Relaxed point defects in RbPbBr3 (Cmcm)

Each is one defect in a periodic cell, named by the atoms that it adds and removes. Nearby atoms may have rearranged, and its site needn't be the most stable one. Unless it was free, the lattice is the bulk crystal's, which may come from another functional.

One Br vacancy (Br29Pb10Rb10, charge +1), relaxed in r2SCAN+rVV10:
49
Lattice="0 0 11.2585 -11.0445 -7.1156 0 11.0445 -7.1156 0" pbc="T T T"
Pb -6.734 -7.119 0.008
Pb 6.744 -7.119 0
Pb 0.004 -0.059 0.004
Br 4.524 -5.118 0.544
Br -2.199 -12.22 0.555
Br 2.208 -12.22 0.558
Br -4.518 -5.114 0.551
Rb 0.002 -10.634 2.813
Br -6.532 -8.036 2.809
Br -2.207 -8.018 2.805
Br 2.205 -8.007 2.799
Br 6.533 -8.023 2.806
Br 0.003 -1.021 2.805
Rb -4.379 -10.682 2.872
Rb 4.381 -10.671 2.875
Rb -2.324 -3.497 2.887
Rb 2.323 -3.507 2.878
Br -0.001 -5.085 4.958
Br -2.192 -12.205 5.067
Br 2.196 -12.205 5.067
Br -4.421 -5.069 5.109
Br 4.423 -5.067 5.109
Pb 0.001 -14.218 5.596
Pb -6.61 -7.095 5.64
Pb -2.209 -7.1 5.644
Pb 2.211 -7.097 5.646
Pb 6.614 -7.092 5.64
Br -4.394 -9.116 6.215
Br 0.002 -9.118 6.167
Br 4.398 -9.115 6.215
Br -2.239 -2.003 6.154
Br 2.24 -2.004 6.15
Rb 0.002 -3.451 8.258
Br 0.001 -13.366 8.442
Rb -2.157 -10.713 8.403
Rb 2.164 -10.719 8.404
Rb -4.412 -3.562 8.416
Rb 4.418 -3.553 8.418
Br -6.62 -6.166 8.462
Br 6.625 -6.156 8.458
Br -2.128 -6.111 8.474
Br 2.136 -6.103 8.472
Br -4.344 -9.145 10.699
Br 0.005 -9.058 10.705
Br 4.356 -9.149 10.696
Br -2.125 -2.174 10.758
Br 2.134 -2.168 10.754
Pb -2.376 -7.194 11.222
Pb 2.389 -7.198 11.213

One Br vacancy (Br29Pb10Rb10, charge -1), relaxed in r2SCAN+rVV10:
49
Lattice="0 0 11.2585 -11.0445 -7.1156 0 11.0445 -7.1156 0" pbc="T T T"
Pb -1.683 -6.937 0.069
Pb 1.698 -6.939 0.066
Br -2.187 -12.219 0.581
Br 2.19 -12.219 0.581
Br -4.346 -5.17 0.605
Br 4.353 -5.171 0.598
Rb -4.41 -10.657 2.708
Rb 4.415 -10.654 2.707
Rb 0.001 -10.667 2.824
Br -6.647 -8.09 2.827
Br -2.189 -8.066 2.844
Br 2.192 -8.066 2.845
Br 6.646 -8.082 2.826
Rb -2.228 -3.578 2.766
Rb 2.227 -3.585 2.757
Br 0.003 -0.997 2.814
Br -2.219 -12.199 5.045
Br 2.223 -12.198 5.046
Br 0.002 -5.092 4.959
Br -4.418 -5.083 5.053
Br 4.419 -5.083 5.051
Pb 0.001 -14.192 5.62
Pb -6.607 -7.106 5.631
Pb -2.191 -7.126 5.623
Pb 2.196 -7.124 5.623
Pb 6.611 -7.102 5.632
Br 0.004 -9.154 6.236
Br -4.426 -9.141 6.186
Br 4.429 -9.14 6.186
Br -2.204 -2.007 6.177
Br 2.205 -2.009 6.174
Br -0.001 -13.181 8.425
Br -2.085 -6.155 8.435
Br 2.095 -6.151 8.431
Br -6.647 -6.142 8.437
Br 6.652 -6.135 8.436
Rb 0.001 -3.503 8.387
Rb -2.274 -10.574 8.539
Rb 2.279 -10.582 8.536
Rb -4.341 -3.631 8.458
Rb 4.349 -3.623 8.458
Br -4.609 -9.24 10.679
Br 0.004 -9.249 10.735
Br 4.617 -9.243 10.673
Br -2.153 -2.056 10.712
Br 2.159 -2.05 10.708
Pb 0.001 -14.2 11.247
Pb 6.489 -7.151 11.247
Pb -6.48 -7.148 11.252

One Rb vacancy (Br30Pb10Rb9, charge -1), relaxed in r2SCAN+rVV10:
49
Lattice="0 0 11.2585 -11.0445 -7.1156 0 11.0445 -7.1156 0" pbc="T T T"
Pb -6.624 -7.132 0.01
Pb 6.629 -7.132 0.008
Pb 0.001 -14.207 0.062
Br -2.238 -12.25 0.49
Br 2.241 -12.251 0.493
Br 0 -5.052 0.516
Br -4.474 -5.081 0.565
Br 4.48 -5.08 0.564
Rb -4.189 -10.613 2.812
Rb 4.196 -10.613 2.813
Br -6.592 -8.162 2.812
Br 6.595 -8.158 2.812
Br -2.105 -7.909 2.812
Br 2.111 -7.912 2.815
Rb -2.249 -3.657 2.813
Rb 2.252 -3.658 2.81
Br 0.002 -1.109 2.813
Br -2.237 -12.248 5.135
Br 2.238 -12.248 5.132
Br -4.478 -5.081 5.054
Br 0.005 -5.053 5.105
Br 4.481 -5.08 5.055
Pb 0.001 -14.205 5.564
Pb -6.626 -7.131 5.614
Pb -2.187 -7.101 5.639
Pb 2.195 -7.103 5.639
Pb 6.63 -7.132 5.614
Br -4.36 -9.146 6.202
Br 4.366 -9.149 6.203
Br -2.204 -2.03 6.184
Br 2.206 -2.029 6.185
Br 0 -9.069 6.302
Br 0.001 -13.368 8.443
Rb -2.196 -10.74 8.443
Rb 2.2 -10.743 8.44
Br -6.57 -6.197 8.441
Br 6.577 -6.194 8.44
Br -2.232 -6.058 8.442
Br 2.234 -6.057 8.446
Rb -4.444 -3.508 8.442
Rb 0.001 -3.497 8.44
Rb 4.448 -3.51 8.44
Br 0.002 -9.065 10.573
Br -4.361 -9.15 10.682
Br 4.361 -9.149 10.681
Br -2.201 -2.029 10.699
Br 2.207 -2.029 10.698
Pb -2.189 -7.101 11.241
Pb 2.192 -7.102 11.241

One Pb vacancy (Br30Pb9Rb10, charge -2), loosely relaxed in r2SCAN+rVV10:
49
Lattice="0 0 11.2585 -11.0445 -7.1156 0 11.0445 -7.1156 0" pbc="T T T"
Pb -6.756 -7.119 0.003
Pb -2.22 -7.118 0.001
Br -2.388 -12.157 0.507
Br 2.387 -12.158 0.515
Br -0.004 -5.08 0.604
Br -4.368 -5.157 0.68
Br 4.364 -5.152 0.674
Rb -0.003 -11.09 2.589
Rb -4.43 -10.681 2.791
Rb 4.43 -10.677 2.794
Br -2.084 -8.207 2.826
Br 2.082 -8.204 2.823
Br -6.539 -8.061 2.836
Br 6.541 -8.058 2.832
Rb -2.148 -3.376 2.754
Rb 2.147 -3.379 2.757
Br 0.003 -0.723 2.751
Br -4.377 -5.091 5.028
Br -0.001 -5.095 4.981
Br 4.377 -5.093 5.024
Br -2.25 -12.191 5.085
Br 2.249 -12.189 5.087
Pb -6.612 -7.115 5.631
Pb -2.175 -7.115 5.631
Pb 2.175 -7.114 5.628
Pb 6.614 -7.116 5.626
Pb 0.001 0.001 5.631
Br -4.376 -9.138 6.232
Br 4.377 -9.137 6.229
Br -2.25 -2.041 6.171
Br 2.248 -2.041 6.174
Br 0.001 -9.133 6.278
Br -6.539 -6.175 8.428
Br 6.539 -6.172 8.422
Br -2.085 -6.025 8.434
Br 2.081 -6.021 8.431
Br 0.001 -13.504 8.51
Rb -2.149 -10.852 8.5
Rb 2.15 -10.853 8.502
Rb -4.432 -3.553 8.466
Rb 4.43 -3.551 8.466
Rb -0.002 -3.137 8.67
Br 0.001 -9.152 10.65
Br -4.368 -9.08 10.585
Br 4.364 -9.078 10.581
Br -2.391 -2.072 10.746
Br 2.385 -2.074 10.75
Pb 2.215 -7.114 11.254
Pb 6.749 -7.112 11.256

One Pb vacancy (Br30Pb9Rb10, charge -1, atomic moments summing to 0.8 μB), relaxed in r2SCAN+rVV10:
49
Lattice="0 0 11.2585 -11.0445 -7.1156 0 11.0445 -7.1156 0" pbc="T T T"
Pb -6.789 -7.116 0.001
Pb -2.241 -7.115 0.001
Pb 6.789 -7.114 -0.001
Br -2.266 -12.231 0.484
Br 2.265 -12.234 0.484
Br -4.367 -5.114 0.631
Br -0.002 -5.103 0.608
Br 4.364 -5.109 0.627
Rb 0 -10.926 2.609
Rb -4.387 -10.712 2.723
Rb 4.385 -10.713 2.722
Rb -2.16 -3.418 2.731
Rb 2.159 -3.42 2.734
Br -2.12 -8.167 2.827
Br 2.113 -8.168 2.826
Br -6.544 -8.075 2.837
Br 6.542 -8.075 2.835
Br 0.004 -0.615 2.895
Br -4.393 -5.076 5.049
Br -0.001 -5.09 5.002
Br -2.154 -12.243 5.133
Br 2.155 -12.242 5.133
Br 4.391 -5.075 5.051
Pb -6.547 -7.115 5.629
Pb -2.17 -7.115 5.63
Pb 2.168 -7.115 5.629
Pb 6.546 -7.116 5.629
Pb 0.001 0.001 5.629
Br -2.153 -1.989 6.124
Br 2.155 -1.987 6.126
Br -4.393 -9.154 6.208
Br 4.391 -9.156 6.207
Br -0.001 -9.14 6.257
Br 0.001 -13.616 8.362
Br -6.543 -6.158 8.423
Br 6.543 -6.153 8.421
Br -2.119 -6.064 8.432
Br 2.115 -6.062 8.431
Rb -2.161 -10.809 8.526
Rb 2.159 -10.815 8.526
Rb -4.387 -3.52 8.536
Rb 4.386 -3.516 8.535
Rb -0.001 -3.304 8.649
Br -4.367 -9.118 10.629
Br -0.001 -9.128 10.649
Br 4.363 -9.12 10.629
Br -2.267 -1.999 10.773
Br 2.265 -1.998 10.775
Pb 2.237 -7.115 11.257

One interstitial Br atom (Br31Pb10Rb10, charge +1), loosely relaxed in r2SCAN+rVV10:
51
Lattice="0 0 11.2585 -11.0445 -7.1156 0 11.0445 -7.1156 0" pbc="T T T"
Pb 2.199 -7.147 0.038
Pb -0.158 -14.016 0.14
Pb -2.225 -7.161 0.105
Pb 6.609 -7.133 0.102
Pb -6.521 -6.932 0.127
Br 2.2 -12.144 0.635
Br -0.014 -5.112 0.584
Br 4.391 -5.085 0.561
Br -2.309 -12.101 0.697
Br -4.375 -5.023 0.693
Rb -4.53 -10.613 2.896
Rb 0.019 -10.618 2.904
Rb 4.375 -10.611 2.893
Br -6.795 -8.053 2.908
Br -2.251 -8.107 2.888
Br 6.658 -8.107 2.882
Br 2.194 -7.974 2.878
Rb 2.201 -3.779 2.886
Rb -2.115 -3.504 2.88
Br 0.145 -0.938 2.914
Br -2.252 -12.154 5.097
Br -4.365 -5.003 5.087
Br 2.195 -12.163 5.172
Br 0.003 -5.088 5.194
Br 4.418 -5.116 5.168
Pb -0.12 -14.069 5.696
Pb 6.628 -7.164 5.67
Pb -2.211 -7.133 5.664
Pb 2.201 -7.144 5.718
Pb -6.499 -6.922 5.679
Br 2.25 -2 6.001
Br -4.466 -9.108 6.194
Br -2.163 -2.013 6.211
Br -0.029 -9.132 6.253
Br 4.422 -9.143 6.252
Br -0.074 -13.134 8.546
Rb 2.196 -10.624 8.518
Rb -2.252 -10.539 8.517
Br -2.565 -6.39 8.514
Br 6.961 -6.384 8.516
Br 2.196 -6.141 8.506
Br -6.579 -6.019 8.533
Rb -0.366 -3.921 8.531
Rb 4.76 -3.92 8.476
Rb -4.399 -3.429 8.526
Br 2.194 -1.849 8.565
Br -4.504 -9.114 10.826
Br -0.03 -9.147 10.787
Br 4.425 -9.14 10.785
Br -2.162 -1.985 10.84
Br 2.147 -1.962 11.123

One interstitial Br atom (Br31Pb10Rb10, charge -1), relaxed in r2SCAN+rVV10:
51
Lattice="0 0 11.2585 -11.0445 -7.1156 0 11.0445 -7.1156 0" pbc="T T T"
Pb 6.699 -7.154 -0.001
Br 2.209 -11.902 0.103
Pb -10.887 -7.139 0.226
Pb -6.781 -7.136 0.225
Br -2.108 -12.177 0.438
Br -4.516 -5.059 0.435
Br -0.008 -5.092 0.564
Br 4.431 -5.092 0.567
Br -8.832 -7.196 2.534
Rb -4.221 -10.883 2.768
Rb 0.127 -10.866 2.771
Rb 4.292 -10.865 2.769
Br -1.845 -8.156 2.793
Br 6.269 -8.157 2.796
Br 2.208 -8.144 2.773
Br -5.513 -7.927 2.846
Rb -2.401 -3.772 2.765
Rb 2.211 -3.445 2.758
Br -1.105 -0.819 2.849
Br -0.015 -5.075 5
Br 4.439 -5.077 5.001
Br -2.157 -12.151 5.193
Br -4.465 -5.031 5.192
Br 2.209 -12.073 5.292
Pb -6.631 -7.141 5.547
Pb 0.012 -0.03 5.549
Pb -2.227 -7.13 5.589
Pb 2.212 -7.084 5.57
Pb 6.652 -7.13 5.591
Br 2.213 -2.095 6.068
Br -0.01 -9.078 6.203
Br 4.432 -9.079 6.203
Br -4.385 -9.123 6.258
Br -2.236 -2.011 6.259
Rb 2.211 -10.697 8.329
Br -0.001 -13.486 8.43
Br -6.621 -6.369 8.429
Br -2.145 -6.172 8.422
Br 6.566 -6.174 8.423
Br 2.212 -6.1 8.395
Rb -0.013 -3.5 8.408
Rb 4.438 -3.498 8.409
Rb -2.16 -10.769 8.462
Rb -4.464 -3.652 8.46
Br -0.037 -9.037 10.584
Br 4.457 -9.039 10.586
Br 2.211 -2.122 10.608
Br -4.418 -9.142 10.662
Br -2.204 -2.028 10.659
Pb 2.211 -7.084 11.225
Pb -2.277 -7.152 11.255

One interstitial Rb atom (Br30Pb10Rb11, charge +1), relaxed in r2SCAN+rVV10:
51
Lattice="0 0 11.2585 -11.0445 -7.1156 0 11.0445 -7.1156 0" pbc="T T T"
Br -2.138 -12.104 0.413
Br -0.071 -4.984 0.402
Br 2.159 -12.199 0.462
Br -4.366 -5.085 0.458
Br 4.418 -5.112 0.616
Rb -4.404 -10.676 2.815
Rb -0.069 -10.708 2.812
Br -6.627 -7.984 2.815
Br -2.402 -8.036 2.814
Rb 4.412 -7.73 2.813
Br 7.572 -7.657 2.815
Br 1.253 -7.636 2.813
Rb -6.622 -4.296 2.813
Rb -2.138 -3.605 2.812
Rb 2.196 -3.562 2.814
Br 0.188 -0.924 2.814
Br 4.418 -5.113 5.011
Br 2.159 -12.2 5.161
Br -2.139 -12.105 5.214
Br -4.366 -5.084 5.167
Br -0.07 -4.985 5.222
Pb -11.009 -7.127 5.641
Pb -2.241 -7.127 5.643
Pb -6.624 -7.171 5.696
Pb 2.024 -7.047 5.694
Pb 6.813 -7.049 5.695
Br 4.417 -9.119 5.928
Br -4.445 -9.158 6.204
Br 0.024 -9.125 6.242
Br -2.232 -2.006 6.243
Br 2.239 -2.044 6.202
Br 0.036 -13.271 8.443
Rb -2.185 -10.634 8.442
Rb 2.268 -10.63 8.44
Br -2.244 -6.152 8.443
Br -6.624 -6.133 8.443
Br 2.224 -6.096 8.439
Br 6.608 -6.107 8.443
Rb -4.475 -3.51 8.443
Rb -0.026 -3.511 8.442
Rb 4.421 -3.536 8.443
Br 0.023 -9.126 10.64
Br -2.23 -2.007 10.644
Br -4.445 -9.161 10.684
Br 2.236 -2.046 10.686
Br 4.419 -9.12 10.956
Pb -6.624 -7.173 11.191
Pb -11.009 -7.126 11.245
Pb -2.241 -7.129 11.244
Pb 2.024 -7.047 11.188
Pb 6.813 -7.049 11.192

One interstitial Pb atom (Br30Pb11Rb10, charge +2), relaxed in r2SCAN+rVV10:
51
Lattice="0 0 11.2585 -11.0445 -7.1156 0 11.0445 -7.1156 0" pbc="T T T"
Br 4.41 -9.001 0.038
Br -2.124 -12.097 0.445
Br -4.387 -5.048 0.442
Br -0.085 -4.965 0.431
Br 2.177 -12.168 0.454
Br 4.424 -5.147 0.827
Rb 4.426 -11.266 2.813
Rb -0.002 -10.707 2.812
Rb -4.325 -10.517 2.809
Br -6.604 -7.912 2.812
Br -2.207 -7.944 2.813
Br 1.494 -7.655 2.812
Br 7.317 -7.706 2.812
Pb 4.41 -7.359 2.812
Rb -2.202 -3.62 2.811
Rb 2.133 -3.388 2.809
Br -0.017 -0.844 2.813
Br 4.424 -5.143 4.794
Br 2.175 -12.169 5.168
Br -2.122 -12.096 5.178
Br -4.386 -5.047 5.182
Br -0.086 -4.963 5.191
Br 4.409 -8.998 5.591
Pb -10.972 -7.093 5.648
Pb -2.279 -7.084 5.648
Pb -6.625 -7.118 5.669
Pb 1.945 -6.992 5.753
Pb 6.889 -7.003 5.751
Br -4.445 -9.143 6.147
Br 2.248 -2.033 6.144
Br 0.023 -9.094 6.232
Br -2.23 -1.98 6.24
Br -0.061 -13.248 8.442
Rb 2.229 -10.661 8.44
Rb -2.212 -10.575 8.441
Br -6.633 -6.127 8.442
Br -2.14 -6.13 8.442
Br 2.361 -5.985 8.442
Br 6.492 -5.99 8.442
Rb -4.438 -3.551 8.442
Rb 0.01 -3.456 8.441
Rb 4.426 -3.328 8.441
Br -2.227 -1.982 10.647
Br -4.446 -9.143 10.736
Br 0.019 -9.098 10.655
Br 2.246 -2.032 10.737
Pb 1.943 -6.997 11.132
Pb 6.889 -7.006 11.131
Pb -10.973 -7.092 11.236
Pb -6.626 -7.118 11.214
Pb -2.28 -7.086 11.236

Br in place of one Rb atom (Br31Pb10Rb9, charge +2), loosely relaxed in r2SCAN+rVV10:
50
Lattice="0 0 11.2585 -11.0445 -7.1156 0 11.0445 -7.1156 0" pbc="T T T"
Pb -6.602 -7.168 0.083
Pb -0.227 -0.162 0.053
Br -2.41 -12.321 0.382
Br 4.385 -5.166 0.42
Br -0.004 -5.04 0.43
Br -4.557 -5.024 0.577
Br 2.217 -12.333 0.951
Br 0.702 -10.851 2.065
Br -6.468 -8.162 2.843
Br 6.625 -8.022 2.796
Br -1.836 -7.927 2.768
Rb -2.274 -3.65 2.848
Rb 2.305 -3.634 2.787
Br 0 -1.132 2.821
Rb -4.062 -10.594 2.854
Br 2.193 -7.508 2.875
Rb 4.242 -10.425 3.003
Br -2.131 -12.298 5.141
Br -4.537 -5.042 5.109
Br 2.297 -12.318 5.177
Br 4.434 -5.147 5.186
Br 0.068 -5.043 5.228
Pb -2.307 -7.072 5.609
Pb 6.78 -7.129 5.611
Pb 0.089 -0.062 5.576
Pb -6.618 -7.189 5.664
Pb 2.167 -6.972 5.662
Br -2.222 -2.099 6.14
Br 2.244 -2.12 6.13
Br -4.29 -9.203 6.2
Br 0.113 -8.911 6.171
Br 4.219 -8.944 6.191
Rb 2.148 -10.799 8.337
Rb -2.199 -10.857 8.408
Br 6.523 -6.306 8.417
Br 2.229 -6.183 8.433
Br -2.272 -6.064 8.403
Rb -4.542 -3.53 8.425
Rb 4.434 -3.506 8.448
Br 0.034 -13.499 8.485
Br -6.631 -6.284 8.54
Rb 0.004 -3.462 8.451
Br -0.05 -8.865 10.317
Br 4.105 -9.197 10.784
Br -4.578 -9.058 10.794
Br -2.264 -2.14 10.759
Br 2.211 -1.998 10.779
Pb 6.53 -7.194 11.229
Pb 2.106 -7.095 11.237
Pb -2.261 -6.992 11.237

Br in place of one Rb atom (Br31Pb10Rb9, charge -2), relaxed in r2SCAN+rVV10:
50
Lattice="0 0 11.2585 -11.0445 -7.1156 0 11.0445 -7.1156 0" pbc="T T T"
Pb -6.583 -7.194 0.017
Br -2.536 -12.245 0.19
Br 2.444 -12.234 0.338
Pb -0.048 -13.916 0.447
Br -4.491 -5.02 0.52
Br 0.002 -4.974 0.497
Br 4.466 -5.033 0.458
Br -0.17 -12.04 2.814
Rb -3.877 -10.573 2.816
Rb 4.055 -10.519 2.813
Br -6.459 -8.279 2.812
Br 6.567 -8.162 2.812
Br -2.073 -7.664 2.815
Br 2.226 -7.629 2.816
Rb 2.376 -3.803 2.815
Rb -2.329 -3.742 2.814
Br 0.064 -1.501 2.815
Br -4.487 -5.019 5.106
Br 0.003 -4.974 5.133
Pb -0.05 -13.908 5.164
Br 4.463 -5.033 5.17
Br 2.446 -12.229 5.288
Br -2.54 -12.243 5.44
Pb -6.581 -7.197 5.612
Pb 6.516 -7.221 5.661
Pb -2.176 -6.994 5.71
Pb 2.149 -7.009 5.727
Br -2.243 -1.961 6.091
Br 2.217 -1.942 6.093
Br 4.22 -9.153 6.292
Br -4.272 -9.101 6.273
Br -0.027 -9.049 6.331
Rb 2.134 -10.907 8.444
Rb -2.19 -10.83 8.446
Br -6.452 -6.272 8.446
Br 6.362 -6.24 8.445
Br -2.073 -5.813 8.446
Br 2.058 -5.795 8.444
Rb -4.459 -3.45 8.444
Rb 4.422 -3.389 8.445
Rb -0.013 -3.012 8.442
Br -0.037 -13.503 8.453
Br -4.276 -9.098 10.623
Br 4.223 -9.15 10.599
Br -0.028 -9.048 10.559
Br -2.24 -1.959 10.798
Br 2.214 -1.939 10.799
Pb 6.518 -7.219 11.226
Pb -2.175 -6.995 11.182
Pb 2.149 -7.009 11.162

Br in place of one Rb atom (Br31Pb10Rb9, charge +1, atomic moments summing to 0.8 μB), loosely relaxed in r2SCAN+rVV10:
50
Lattice="0 0 11.2585 -11.0445 -7.1156 0 11.0445 -7.1156 0" pbc="T T T"
Pb 10.788 -7.266 0.06
Pb -6.598 -7.161 0.085
Br -2.425 -12.304 0.38
Br 4.397 -5.127 0.451
Br -0.02 -5.035 0.463
Br -4.539 -5.05 0.598
Br 2.214 -12.338 0.962
Br 0.695 -10.843 2.061
Br -6.492 -8.18 2.842
Br 6.653 -8.058 2.797
Br -1.828 -8.016 2.763
Rb 2.294 -3.661 2.806
Br 0.002 -1.148 2.827
Rb -4.105 -10.622 2.867
Br 2.233 -7.537 2.854
Rb -2.27 -3.654 2.863
Rb 4.245 -10.42 3.012
Br -2.143 -12.279 5.14
Br -4.521 -5.066 5.089
Br 4.472 -5.091 5.146
Br 2.291 -12.322 5.17
Br 0.034 -5.03 5.184
Pb -2.234 -7.088 5.606
Pb 6.718 -7.114 5.614
Pb 0.049 -0.056 5.586
Pb -6.61 -7.181 5.66
Pb 2.183 -6.99 5.67
Br -4.293 -9.177 6.212
Br 0.074 -8.975 6.185
Br 4.277 -9.01 6.217
Br -2.221 -2.078 6.176
Br 2.236 -2.102 6.153
Rb 2.15 -10.773 8.319
Rb -2.202 -10.842 8.387
Br 6.523 -6.252 8.424
Br -2.276 -6.052 8.407
Br 2.23 -6.105 8.449
Rb -4.536 -3.528 8.418
Rb -0.001 -3.474 8.442
Rb 4.436 -3.497 8.438
Br 0.047 -13.465 8.498
Br -6.64 -6.267 8.538
Br -0.063 -8.893 10.288
Br -2.262 -2.128 10.734
Br 4.129 -9.236 10.759
Br -4.583 -9.044 10.78
Br 2.201 -1.983 10.772
Pb 6.487 -7.187 11.23
Pb 2.123 -7.099 11.216
Pb -2.214 -7.006 11.239

Br in place of one Pb atom (Br31Pb9Rb10, charge +1), relaxed in r2SCAN+rVV10:
50
Lattice="0 0 11.2585 -11.0445 -7.1156 0 11.0445 -7.1156 0" pbc="T T T"
Pb 2.163 -7.254 0.048
Pb 6.558 -7.134 0.187
Br 1.758 -12.492 0.282
Br -4.257 -4.901 0.466
Br 0.083 -5.056 0.563
Br -2.708 -12.086 0.67
Br 4.379 -5.273 0.716
Rb -0.233 -10.759 2.69
Rb 2.183 -3.336 2.681
Rb 4.363 -10.899 2.774
Br 2.131 -8.319 2.829
Br -2.229 -7.904 2.833
Br -6.763 -7.693 2.787
Rb -4.612 -10.359 2.854
Br 6.631 -8.315 2.881
Rb -2.122 -3.668 2.863
Br -0.089 -0.457 3.014
Br 4.376 -5.086 5.04
Br 0.062 -5.085 5.073
Br -4.411 -5.034 5.146
Br 1.993 -12.262 5.18
Br -2.101 -12.298 5.256
Pb 2.147 -7.174 5.577
Pb 6.494 -7.156 5.575
Pb 11.025 -7.118 5.618
Pb -6.518 -7.076 5.69
Pb -2.163 -7.066 5.707
Br 2.066 -1.925 5.987
Br 4.391 -9.203 6.138
Br -2.024 -1.974 6.071
Br -0.079 -9.152 6.214
Br -4.409 -9.144 6.23
Br 0.043 -13.783 8.224
Rb 2.1 -10.61 8.412
Br 2.232 -6.322 8.442
Br -6.627 -5.935 8.39
Br -2.138 -5.913 8.446
Rb 4.62 -3.885 8.425
Br 6.757 -6.561 8.478
Rb -4.374 -3.335 8.501
Rb -2.204 -10.903 8.581
Rb 0.226 -3.476 8.56
Br -4.398 -8.971 10.568
Br 2.709 -2.174 10.585
Br -0.096 -9.196 10.702
Br 4.231 -9.362 10.805
Br -1.843 -1.851 10.964
Pb -6.584 -7.118 11.084
Pb -2.181 -6.995 11.216
Br -0.051 -0.051 11.257

Br in place of one Pb atom (Br31Pb9Rb10, charge +3), relaxed in r2SCAN+rVV10:
50
Lattice="0 0 11.2585 -11.0445 -7.1156 0 11.0445 -7.1156 0" pbc="T T T"
Pb -2.153 -7.084 0.012
Pb 6.606 -6.985 0.098
Br 1.819 -12.579 0.284
Br -2.674 -11.892 0.437
Br -4.506 -5.159 0.501
Br 4.482 -5.156 0.48
Br -0.014 -5.034 0.535
Rb -0.135 -10.719 2.72
Rb 4.411 -10.691 2.822
Br 2.165 -8.127 2.784
Br -2.228 -7.954 2.84
Br 6.718 -8.043 2.801
Br -6.778 -7.784 2.782
Rb -4.544 -10.456 2.944
Rb -2.199 -3.645 2.855
Rb 2.154 -3.494 2.863
Br -0.039 -0.52 3.058
Br 4.421 -5.144 5.044
Br 0.022 -5.075 5.13
Br -2.104 -12.316 5.194
Br 2.018 -12.282 5.174
Br -4.439 -5.055 5.157
Pb 2.134 -7.161 5.589
Pb 6.531 -7.167 5.609
Pb 11.03 -7.118 5.626
Pb -6.536 -7.071 5.663
Pb -2.153 -7.081 5.682
Br -0.038 -9.164 6.143
Br 4.427 -9.18 6.118
Br -2.041 -1.961 6.081
Br 2.073 -1.91 6.073
Br -4.429 -9.101 6.21
Br -0.007 -13.708 8.19
Rb 4.542 -3.787 8.303
Rb -2.18 -10.745 8.416
Rb 2.171 -10.621 8.408
Br 2.217 -6.277 8.425
Br 6.76 -6.483 8.501
Br -6.725 -6.19 8.467
Br -2.182 -6.101 8.482
Rb -4.424 -3.541 8.464
Rb 0.117 -3.511 8.548
Br -0.006 -9.201 10.726
Br -4.473 -9.086 10.763
Br 4.485 -9.08 10.78
Br 2.684 -2.418 10.849
Br -1.935 -1.755 10.965
Pb -6.619 -7.275 11.178
Pb 2.118 -7.148 11.25
Br -0.035 -0.059 11.255

Br in place of one Pb atom (Br31Pb9Rb10, charge -1), relaxed in r2SCAN+rVV10:
50
Lattice="0 0 11.2585 -11.0445 -7.1156 0 11.0445 -7.1156 0" pbc="T T T"
Pb 6.672 -6.995 0.026
Br 2.316 -12.126 0.498
Br -2.437 -12.043 0.525
Br -0.003 -5.055 0.564
Br 4.442 -5.141 0.646
Br -4.338 -5.019 0.552
Br -0.893 -1.202 0.851
Rb -0.021 -10.904 2.611
Rb 2.203 -3.508 2.743
Rb 4.425 -10.674 2.762
Rb -4.42 -10.595 2.847
Br 2.121 -8.156 2.816
Br -6.589 -8.052 2.815
Br -2.115 -8.073 2.82
Br 6.674 -8.133 2.832
Br 0.492 -0.492 2.791
Rb -2.189 -3.644 2.908
Br 4.4 -5.114 5.013
Br -2.24 -12.19 5.096
Br 2.208 -12.18 5.086
Br -4.423 -5.113 5.069
Br 0.045 -5.091 5.07
Pb -6.656 -7.119 5.603
Pb 2.203 -7.146 5.621
Pb 6.612 -7.135 5.624
Pb -2.175 -7.133 5.65
Pb -0.04 -14.127 5.892
Br 2.205 -2.022 6.132
Br 4.394 -9.163 6.176
Br -4.387 -9.119 6.195
Br -0.009 -9.147 6.236
Br -2.211 -2.046 6.18
Br -6.704 -6.223 8.406
Br 2.245 -6.135 8.43
Br 6.528 -6.14 8.426
Br -2.096 -6.05 8.429
Rb -4.542 -3.689 8.36
Rb 4.453 -3.504 8.408
Rb -2.198 -10.763 8.508
Rb 2.163 -10.736 8.505
Rb 0.153 -3.432 8.535
Br 0.007 -13.397 8.581
Br -2.378 -1.922 10.119
Br 4.406 -9.06 10.609
Br -4.408 -9.007 10.582
Br -0.006 -9.11 10.665
Br 2.423 -2.096 10.726
Pb -2.252 -7.08 11.237
Pb -6.798 -7.076 11.252
Pb 2.205 -7.136 11.253

Br in place of one Pb atom (Br31Pb9Rb10, charge +2, atomic moments summing to 0.8 μB), relaxed in r2SCAN+rVV10:
50
Lattice="0 0 11.2585 -11.0445 -7.1156 0 11.0445 -7.1156 0" pbc="T T T"
Pb 2.145 -7.192 0.014
Pb 6.583 -7.047 0.115
Br 1.805 -12.504 0.301
Br -2.671 -11.969 0.521
Br -4.381 -5.033 0.49
Br 4.446 -5.185 0.567
Br 0.02 -5.051 0.558
Rb -0.173 -10.728 2.711
Rb 4.389 -10.781 2.792
Br 2.156 -8.218 2.803
Br 6.675 -8.171 2.824
Br -2.234 -7.946 2.843
Br -6.747 -7.785 2.791
Rb 2.179 -3.459 2.784
Rb -4.553 -10.448 2.91
Rb -2.166 -3.652 2.858
Br -0.046 -0.518 3.048
Br 4.402 -5.12 5.04
Br 0.039 -5.084 5.093
Br -2.099 -12.318 5.212
Br 2.009 -12.274 5.169
Br -4.428 -5.04 5.152
Pb 2.141 -7.17 5.582
Pb 6.507 -7.174 5.586
Pb -0.011 -0.01 5.626
Pb -6.526 -7.074 5.679
Pb -2.16 -7.074 5.694
Br 2.077 -1.931 6.041
Br 4.407 -9.207 6.12
Br -2.033 -1.976 6.088
Br -0.059 -9.16 6.181
Br -4.421 -9.125 6.23
Br 0.021 -13.729 8.203
Rb 2.141 -10.607 8.411
Br 2.216 -6.29 8.429
Br -6.689 -6.076 8.441
Rb 4.541 -3.799 8.36
Rb -2.196 -10.792 8.482
Br 6.727 -6.467 8.478
Br -2.171 -6.019 8.469
Rb -4.406 -3.461 8.474
Rb 0.155 -3.509 8.553
Br -0.039 -9.193 10.711
Br -4.462 -9.064 10.704
Br 2.655 -2.284 10.746
Br 4.362 -9.206 10.775
Br -1.859 -1.78 10.956
Pb -6.605 -7.203 11.154
Pb -2.171 -7.05 11.256
Br -0.025 -0.029 11.257
